Relaxed point defects in CuZr2N3 (R-3m)

Each is one defect in a periodic cell, named by the atoms that it adds and removes. Nearby atoms may have rearranged, and its site needn't be the most stable one. Unless it was free, the lattice is the bulk crystal's, which may come from another functional.

Zr in place of one N atom (Cu9N26Zr19, charge +5), loosely relaxed in r2SCAN:
54
Lattice="-1.6597 -4.7911 8.3155 -3.3194 -3.8329 -8.3155 4.979 -8.6239 0" pbc="T T T"
N 0.015 -7.648 -6.037
N -1.647 -4.74 -6.029
N 1.785 -10.453 -5.782
Cu 0.182 -7.575 -4.204
Cu -1.685 -4.824 -4.194
Cu 0.902 -10.982 -4.121
N 1.789 -10.476 -2.488
N -0.01 -13.401 -2.363
N -1.647 -10.512 -2.365
N -3.328 -7.664 -2.361
N 0.024 -7.647 -2.364
N -1.66 -4.763 -2.361
Zr -0.008 -15.342 -1.544
Zr -1.674 -12.439 -1.48
Zr 1.662 -12.449 -1.479
Zr -3.32 -9.57 -1.477
Zr 0.031 -9.556 -1.505
Zr 1.694 -6.759 -1.519
Zr -1.664 -6.692 -1.5
Zr 0.005 -3.827 -1.495
Zr 3.351 -9.574 -1.217
N -0.003 -17.203 -0.011
N -1.594 -14.358 0.014
N 1.661 -14.329 -0.002
N 0.057 -11.495 0.008
N 3.278 -11.476 0.038
N -1.679 -8.585 -0.029
N 1.647 -8.611 -0.007
N -0.087 -5.695 0.023
Zr -0.078 -13.394 1.286
Zr -3.318 -7.663 1.303
Zr -1.568 -4.778 1.3
Zr -1.671 -10.508 1.4
Zr 1.64 -10.41 1.374
Zr -0.023 -7.626 1.427
Zr 1.658 -4.739 1.414
Zr 3.354 -7.602 1.479
Zr 0.016 -1.902 1.473
N 0 -9.523 2.299
N 3.298 -9.533 2.301
N 1.652 -6.684 2.289
N -0.009 -3.828 2.299
N -1.791 -6.617 2.541
Cu 1.592 -12.023 3.864
Zr 1.659 -14.613 4.121
Cu 0.094 -9.597 4.125
Cu 3.233 -9.574 4.121
Cu 1.67 -6.782 4.119
Cu -0.077 -3.718 4.126
Cu -0.878 -7.138 4.194
N 1.649 -12.583 5.786
N -1.809 -6.642 5.807
N -0.003 -9.6 5.965
N -0.015 -7.637 8.252

Zr in place of one N atom (Cu9N26Zr19, charge +7), loosely relaxed in r2SCAN:
54
Lattice="-1.6597 -4.7911 8.3155 -3.3194 -3.8329 -8.3155 4.979 -8.6239 0" pbc="T T T"
N 0.039 -7.683 -6.055
N -1.642 -4.769 -6.035
N 1.773 -10.41 -5.804
Cu 0.04 -13.36 -4.21
Cu -3.293 -7.59 -4.202
Cu -0.004 -7.613 -4.214
Cu -1.664 -4.896 -4.206
Cu 0.886 -10.861 -4.145
N 1.83 -10.471 -2.519
N -0.006 -13.45 -2.385
N -1.648 -10.531 -2.378
N -3.323 -7.686 -2.37
N 0.033 -7.673 -2.367
N -1.649 -4.793 -2.378
Zr 0.029 -15.387 -1.527
Zr -1.677 -12.45 -1.528
Zr 1.677 -12.47 -1.53
Zr 0.009 -9.579 -1.515
Zr 1.646 -6.766 -1.476
Zr -1.656 -6.738 -1.531
Zr 0.003 -3.827 -1.545
Zr -3.293 -9.581 -1.438
Zr 3.382 -9.586 -1.15
N 0.001 -17.215 -0.007
N -1.611 -14.386 -0.009
N 1.662 -14.34 -0.008
N 0.07 -11.518 -0.026
N 3.292 -11.507 0.003
N -1.676 -8.623 -0.048
N 1.648 -8.648 0.02
N -0.04 -5.737 -0.017
Zr -0.145 -13.464 1.173
Zr -1.504 -4.855 1.177
Zr 1.62 -10.376 1.295
Zr -1.677 -10.543 1.375
Zr -3.313 -7.664 1.37
Zr 1.664 -4.76 1.427
Zr -0.043 -7.652 1.458
Zr 3.355 -7.634 1.519
Zr 0.024 -1.941 1.477
N 0.005 -9.566 2.287
N 3.283 -9.588 2.293
N 1.65 -6.712 2.285
N -0.038 -3.873 2.285
N -1.765 -6.587 2.504
Cu -0.053 -9.508 4.104
Cu 1.666 -6.76 4.11
Cu -0.913 -7.024 4.169
Zr 1.628 -14.518 4.296
Cu 1.622 -11.243 4.492
N 1.649 -12.673 5.728
N -1.827 -6.628 5.8
N -0.005 -9.655 5.933
N -0.011 -7.656 8.227

Zr in place of one N atom (Cu9N26Zr19, charge +2, atomic moments summing to 0.7 μB), loosely relaxed in r2SCAN:
54
Lattice="-1.6597 -4.7911 8.3155 -3.3194 -3.8329 -8.3155 4.979 -8.6239 0" pbc="T T T"
N 0.029 -7.632 -6.028
N -1.647 -4.749 -6.031
N 1.754 -10.498 -5.828
Cu 0.24 -7.658 -4.195
Cu -1.699 -4.74 -4.194
Cu 0.861 -10.923 -4.14
N 1.769 -10.493 -2.498
N 0.003 -13.383 -2.353
N -1.687 -10.521 -2.367
N -3.334 -7.637 -2.358
N 0.006 -7.63 -2.36
N -1.664 -4.759 -2.358
Zr -0.042 -15.327 -1.525
Zr 1.664 -12.428 -1.453
Zr -3.351 -9.56 -1.504
Zr 0.012 -9.556 -1.503
Zr -1.666 -6.689 -1.474
Zr 1.664 -6.707 -1.457
Zr -1.658 -12.436 -1.443
Zr -0.02 -3.819 -1.432
Zr 3.312 -9.544 -1.253
N -1.61 -14.368 0.006
N 1.679 -14.323 0.024
N 0.019 -11.446 -0.048
N -1.656 -8.582 -0.048
N 1.651 -8.622 -0.032
N -0.036 -5.716 -0.001
N -1.645 -2.843 -0.021
Zr 1.636 -10.414 1.342
Zr -3.314 -7.67 1.305
Zr -0.008 -13.377 1.384
Zr -1.657 -10.51 1.383
Zr -0.05 -7.607 1.431
Zr 3.375 -7.591 1.437
Zr 1.672 -4.756 1.413
Zr -1.643 -4.744 1.375
Zr 0.005 -1.901 1.452
N 0.005 -9.57 2.301
N 3.306 -9.546 2.292
N 1.67 -6.678 2.28
N -0.003 -3.825 2.302
N -1.771 -6.684 2.537
Cu 1.519 -12.153 3.879
Zr 1.71 -14.774 4.089
Cu 0.126 -9.597 4.132
Cu 3.23 -9.543 4.123
Cu 1.67 -6.753 4.115
Cu -0.122 -3.79 4.127
Cu -0.791 -7.105 4.172
N 1.659 -12.511 5.825
N -1.768 -6.64 5.768
N 0.002 -9.568 5.971
N 3.305 -13.378 8.296
N -0.02 -7.632 8.266

Zr in place of one N atom (Cu9N26Zr19, charge +4, atomic moments summing to 0.7 μB), loosely relaxed in r2SCAN:
54
Lattice="-1.6597 -4.7911 8.3155 -3.3194 -3.8329 -8.3155 4.979 -8.6239 0" pbc="T T T"
N 0.022 -7.645 -6.031
N -1.644 -4.745 -6.033
N 1.773 -10.481 -5.802
Cu 0.206 -7.62 -4.199
Cu -1.696 -4.769 -4.196
Cu 0.895 -10.966 -4.129
N 1.775 -10.481 -2.489
N -0.007 -13.395 -2.362
N -1.666 -10.513 -2.368
N -3.327 -7.649 -2.359
N 0.016 -7.64 -2.36
N -1.663 -4.762 -2.363
Zr -0.027 -15.336 -1.543
Zr -1.669 -12.439 -1.468
Zr 1.662 -12.441 -1.472
Zr -3.333 -9.559 -1.487
Zr 0.018 -9.554 -1.497
Zr -1.663 -6.687 -1.487
Zr 1.679 -6.734 -1.497
Zr -0.012 -3.819 -1.468
Zr 3.328 -9.559 -1.232
N -0.008 -17.208 -0.015
N -1.592 -14.362 0.01
N 1.664 -14.323 0.011
N 0.033 -11.476 -0.017
N 3.313 -11.478 0.003
N -1.665 -8.587 -0.037
N 1.642 -8.618 -0.013
N -0.065 -5.701 0.017
Zr -0.044 -13.387 1.327
Zr -3.317 -7.666 1.308
Zr -1.609 -4.755 1.338
Zr -1.661 -10.513 1.398
Zr 1.64 -10.414 1.359
Zr -0.042 -7.616 1.425
Zr 1.665 -4.749 1.415
Zr 3.363 -7.595 1.461
Zr 0.014 -1.902 1.461
N 0.005 -9.539 2.301
N 3.302 -9.538 2.295
N 1.659 -6.686 2.286
N -0.005 -3.827 2.297
N -1.77 -6.653 2.526
Cu 1.546 -12.1 3.857
Zr 1.68 -14.687 4.139
Cu 0.102 -9.599 4.129
Cu 3.243 -9.555 4.119
Cu 1.676 -6.752 4.117
Cu -0.087 -3.773 4.125
Cu -0.835 -7.098 4.186
N 1.647 -12.552 5.804
N -1.791 -6.635 5.792
N -0.006 -9.585 5.969
N -0.016 -7.634 8.257

Zr in place of one N atom (Cu9N26Zr19, charge +6, atomic moments summing to 0.5 μB), loosely relaxed in r2SCAN:
54
Lattice="-1.6597 -4.7911 8.3155 -3.3194 -3.8329 -8.3155 4.979 -8.6239 0" pbc="T T T"
N 0.023 -7.658 -6.043
N -1.646 -4.75 -6.029
N 1.778 -10.425 -5.785
Cu 0.127 -7.542 -4.208
Cu -1.673 -4.867 -4.199
Cu 0.904 -10.96 -4.133
N 1.807 -10.474 -2.505
N -0.007 -13.417 -2.371
N -1.648 -10.515 -2.37
N -3.327 -7.665 -2.365
N 0.028 -7.65 -2.364
N -1.657 -4.776 -2.368
Zr 0.007 -15.356 -1.542
Zr 1.668 -12.454 -1.502
Zr -1.674 -12.44 -1.498
Zr -3.305 -9.568 -1.453
Zr 0.021 -9.564 -1.512
Zr 1.684 -6.759 -1.524
Zr -1.661 -6.707 -1.507
Zr 0.005 -3.831 -1.515
Zr 3.369 -9.587 -1.183
N -0.005 -17.209 -0.007
N -1.599 -14.364 0.004
N 1.654 -14.329 0.002
N 0.058 -11.5 -0.01
N 3.281 -11.487 0.029
N -1.681 -8.595 -0.035
N 1.65 -8.626 0.002
N -0.076 -5.702 0.014
Zr -0.117 -13.429 1.23
Zr -1.546 -4.812 1.246
Zr 1.626 -10.384 1.324
Zr -3.321 -7.66 1.341
Zr -1.676 -10.52 1.389
Zr -0.033 -7.635 1.443
Zr 1.662 -4.745 1.42
Zr 3.35 -7.611 1.494
Zr 0.018 -1.915 1.479
N -0.001 -9.536 2.293
N 3.287 -9.548 2.296
N 1.648 -6.692 2.289
N -0.022 -3.845 2.294
N -1.785 -6.6 2.535
Cu 1.66 -11.751 4.074
Cu 0.096 -9.612 4.116
Cu 3.225 -9.603 4.114
Cu 1.669 -6.775 4.117
Cu -0.062 -3.702 4.121
Zr 1.644 -14.567 4.212
Cu -0.896 -7.099 4.187
N 1.651 -12.64 5.771
N -1.815 -6.639 5.808
N -0.004 -9.618 5.955
N -0.014 -7.641 8.24

Zr in place of one Cu atom (Cu8N27Zr19, charge +3), loosely relaxed in r2SCAN:
54
Lattice="-1.6597 -4.7911 8.3155 -3.3194 -3.8329 -8.3155 4.979 -8.6239 0" pbc="T T T"
N 1.693 -10.459 -5.966
N -1.631 -4.763 -6.015
N 0.098 -7.705 -5.949
Cu 0.143 -13.288 -4.163
Cu 1.719 -11.184 -4.232
Cu -3.175 -7.591 -4.169
Cu -0.587 -7.326 -4.233
Cu -1.705 -4.8 -4.172
Zr 1.928 -8.455 -3.858
N 0.238 -7.705 -2.561
N 1.74 -10.312 -2.546
N 0.036 -13.401 -2.344
N -1.614 -10.499 -2.319
N -3.287 -7.636 -2.343
N -1.637 -4.774 -2.335
Zr -0.003 -15.346 -1.526
Zr -1.644 -12.427 -1.494
Zr 1.704 -12.427 -1.48
Zr -3.291 -9.572 -1.452
Zr -1.624 -6.683 -1.448
Zr 0.037 -3.815 -1.414
Zr 0.014 -9.569 -1.343
Zr 3.387 -9.591 -1.255
Zr 1.68 -6.638 -1.27
N -1.595 -8.596 -0.05
N -3.273 -5.734 -0.057
N 0.004 -17.21 -0.031
N -3.295 -11.49 0.024
N 0.051 -11.462 -0.044
N 3.29 -11.479 0.014
N 1.673 -8.616 0.032
N 0.032 -5.772 -0.022
Zr -0.008 -13.417 1.243
Zr -1.649 -10.546 1.435
Zr -3.312 -7.634 1.407
Zr 1.648 -10.588 1.547
Zr 0.009 -7.662 1.478
Zr 3.329 -7.66 1.489
Zr -1.733 -4.783 1.507
Zr 1.666 -4.773 1.466
Zr 0.028 -1.925 1.461
N 3.34 -9.586 2.332
N -1.666 -6.703 2.343
N 1.681 -6.691 2.337
N -0.005 -3.844 2.321
N -0.005 -9.592 2.354
N 1.54 -12.538 2.464
Cu -0.031 -9.386 4.183
Cu -1.546 -6.827 4.184
Cu 1.556 -6.78 4.166
N 1.561 -12.521 5.853
N 0.008 -9.577 6.013
N -1.657 -6.691 6.025
N 1.691 -10.555 8.265

One interstitial Zr atom (Cu25N75Zr51, charge +3, atomic moments summing to 0.7 μB), relaxed in r2SCAN:
151
Lattice="-8.2984 -4.7911 8.3155 0 9.5822 8.3155 -8.2984 4.7911 -8.3155" pbc="T T T"
N -9.952 3.835 -6.002
N -6.645 3.831 -6.01
N -8.303 6.702 -6.01
Cu -9.943 3.843 -4.161
Cu -6.634 3.855 -4.17
Cu -8.278 6.697 -4.169
N -9.958 3.832 -2.319
N -6.642 3.835 -2.327
N -8.3 6.706 -2.325
Zr -4.978 4.788 -1.47
Zr -6.645 7.675 -1.469
Zr -13.278 1.916 -1.439
Zr -9.958 1.917 -1.439
Zr -6.638 1.939 -1.431
Zr -3.319 1.937 -1.434
Zr -11.618 4.791 -1.436
Zr -8.306 4.791 -1.433
Zr -9.943 7.664 -1.426
Zr -8.285 10.544 -1.436
N -11.618 2.876 -0.009
N -8.284 2.88 0
N -4.979 2.9 0.017
N -1.671 2.878 -0.001
N -9.946 5.757 0.004
N -6.631 5.758 0.007
N -3.323 5.758 0.004
N -8.274 8.607 0.031
N -4.977 8.62 0.009
N -6.643 11.485 0.001
Zr -4.975 6.704 1.259
Zr -14.938 0.956 1.422
Zr -11.62 0.96 1.423
Zr -8.297 0.955 1.416
Zr -4.98 0.951 1.425
Zr -1.66 0.953 1.416
Zr -13.276 3.817 1.424
Zr -9.948 3.83 1.438
Zr -11.618 6.689 1.421
Zr -8.292 12.464 1.418
Zr -6.625 3.84 1.455
Zr -3.328 3.841 1.456
Zr -8.275 6.699 1.452
Zr -9.947 9.569 1.452
Zr -6.626 9.565 1.452
N -11.613 -0.959 2.305
N -8.306 -0.955 2.312
N -4.979 -0.953 2.329
N -13.278 1.916 2.303
N -9.953 1.913 2.304
N -6.631 1.925 2.325
N -3.328 1.927 2.325
N -14.933 4.794 2.303
N -11.621 4.795 2.302
N -8.289 4.794 2.334
N -1.665 4.796 2.331
N -13.277 7.653 2.308
N -9.955 7.659 2.319
N -11.611 10.533 2.326
N -8.297 10.541 2.316
N -4.977 10.534 2.329
N -4.977 4.904 2.431
N -6.537 7.609 2.446
N -3.414 7.612 2.438
Cu -11.634 -0.95 4.145
Cu -13.269 1.926 4.143
Cu -9.954 1.934 4.144
Cu -4.974 3.982 4.094
Cu -14.924 4.772 4.145
Cu -11.628 4.786 4.143
Cu -7.372 8.077 4.097
Cu -2.604 8.073 4.097
Cu -8.289 -0.945 4.152
Cu -4.986 -0.934 4.167
Cu -6.554 1.974 4.161
Cu -3.417 1.964 4.161
Cu -8.384 4.696 4.172
Cu -1.566 4.755 4.17
Cu -13.26 7.662 4.15
Cu -9.904 7.712 4.158
Cu -11.607 10.523 4.164
Cu -8.328 10.45 4.155
Cu -4.949 10.654 4.169
Zr -4.988 6.726 4.442
N -4.981 4.98 5.753
N -6.513 7.576 5.765
N -3.445 7.578 5.773
N -11.613 -0.956 5.988
N -8.297 -0.96 5.994
N -4.979 -0.953 6.003
N -13.276 1.92 5.986
N -9.953 1.916 5.988
N -6.637 1.931 5.998
N -3.317 1.93 6
N -14.936 4.796 5.988
N -11.617 4.797 5.987
N -8.288 4.793 6.012
N -1.664 4.791 6.011
N -13.277 7.669 5.991
N -9.947 7.658 5.993
N -11.61 10.539 5.999
N -8.284 10.532 5.99
N -4.978 10.53 6.008
Zr -11.608 2.885 6.846
Zr -8.3 -2.876 6.876
Zr -9.949 0.001 6.879
Zr -6.64 0 6.879
Zr -8.31 2.875 6.884
Zr -4.977 2.887 6.853
Zr -13.275 5.763 6.877
Zr -9.967 5.752 6.879
Zr -14.942 8.628 6.876
Zr -11.615 8.629 6.876
Zr -8.271 8.625 6.869
Zr -1.696 8.619 6.87
Zr -6.682 5.728 7.008
Zr -3.271 5.725 6.994
Zr -4.98 8.679 6.982
N -6.64 -1.915 8.306
N -8.306 0.963 8.317
N -4.98 1.004 8.283
N -9.977 3.82 8.342
N -6.617 3.869 8.283
N -3.334 3.868 8.284
N -11.616 6.696 8.316
N -8.259 6.713 8.282
N -4.98 6.707 8.311
N -1.699 6.715 8.283
N -13.278 9.579 8.307
N -9.935 9.565 8.294
N -6.637 9.567 8.302
N -3.32 9.564 8.301
N -0.024 9.566 8.296
Zr -6.635 1.894 9.736
Zr -13.279 7.66 9.747
Zr -9.968 7.677 9.734
Zr -8.306 -0.964 9.751
Zr -9.977 1.908 9.762
Zr -11.628 4.774 9.762
Zr -8.312 4.778 9.772
Zr -4.979 4.78 9.78
Zr -6.64 7.663 9.784
Zr -3.32 7.661 9.782
N -8.3 2.868 10.633
N -6.646 5.742 10.641
N -9.959 5.752 10.63
Cu -8.349 2.916 12.472
Cu -9.942 5.669 12.47
Cu -6.66 5.737 12.479
N -8.309 2.867 14.309
N -9.973 5.737 14.305
N -6.646 5.747 14.315
